Relaxed point defects in Y5Si4 (P21/c)

Each is one defect in a periodic cell, named by the atoms that it adds and removes. Nearby atoms may have rearranged, and its site needn't be the most stable one. Unless it was free, the lattice is the bulk crystal's, which may come from another functional.

One Y vacancy (Si32Y39, net moment 5 μB), relaxed in r2SCAN:
71
Lattice="-14.6744 0 0.0143 -14.1063 7.6781 -7.501 -14.1063 -7.6781 -7.501" pbc="T T T"
Si -34.995 0.181 -13.925
Y -31.915 -0.02 -13.672
Si -28.965 0.262 -13.412
Si -39.316 0.94 -13.357
Y -33.96 2.472 -12.552
Y -30.1 2.606 -12.287
Si -24.787 -0.82 -11.657
Y -34.367 -1.404 -11.39
Y -29.984 -1.371 -11.166
Y -26.942 1.267 -11.169
Y -22.742 1.393 -10.964
Si -32.232 0.839 -10.871
Si -20.611 3.656 -10.216
Si -20.664 -4.03 -10.146
Y -26.794 -2.506 -10.136
Y -32.207 -3.804 -9.92
Y -23.11 -2.4 -9.906
Y -32.205 3.872 -9.927
Si -29.232 -4.091 -9.683
Si -24.928 -4.833 -9.63
Si -24.921 2.921 -9.637
Si -29.266 3.599 -9.627
Si -17.694 -0.975 -9.091
Si -28.2 -0.324 -9.074
Y -19.562 -6.31 -8.798
Y -19.564 1.402 -8.794
Si -21.859 -0.247 -8.589
Y -30.432 -6.42 -8.544
Y -30.466 1.279 -8.522
Si -25.045 -3.192 -7.815
Si -25.041 4.624 -7.848
Y -19.943 -2.429 -7.678
Y -19.931 5.256 -7.69
Y -27.231 2.358 -7.562
Y -27.327 -5.243 -7.533
Y -15.55 -2.432 -7.457
Y -15.602 5.213 -7.408
Y -22.922 -5.288 -7.285
Y -23.067 2.29 -7.299
Si -17.821 -4.668 -7.129
Si -17.847 3.027 -7.119
Y -27.024 -1.22 -6.565
Si -20.918 0.194 -6.411
Y -12.478 6.4 -6.439
Y -23.379 -1.338 -6.293
Y -17.812 -0.026 -6.17
Y -23.304 6.295 -6.177
Si -14.832 0.231 -5.931
Si -25.221 0.996 -5.746
Si -13.601 -3.548 -5.342
Si -17.953 -2.859 -5.334
Si -13.614 4.05 -5.306
Si -17.984 4.821 -5.322
Y -10.694 -3.887 -5.024
Y -19.876 2.479 -5.031
Y -10.698 3.814 -5.034
Si -22.282 -3.629 -4.829
Y -16.049 2.576 -4.797
Si -22.305 4.029 -4.771
Si -10.652 -0.841 -4.111
Y -20.216 -1.409 -3.932
Y -12.933 1.375 -3.806
Y -15.875 -1.383 -3.673
Y -8.536 1.406 -3.533
Si -18.123 0.832 -3.376
Y -12.763 -2.607 -2.685
Y -8.917 -2.481 -2.439
Si -3.573 -0.979 -1.584
Si -13.911 -0.254 -1.563
Y -10.97 0 -1.288
Si -7.871 -0.217 -1.059
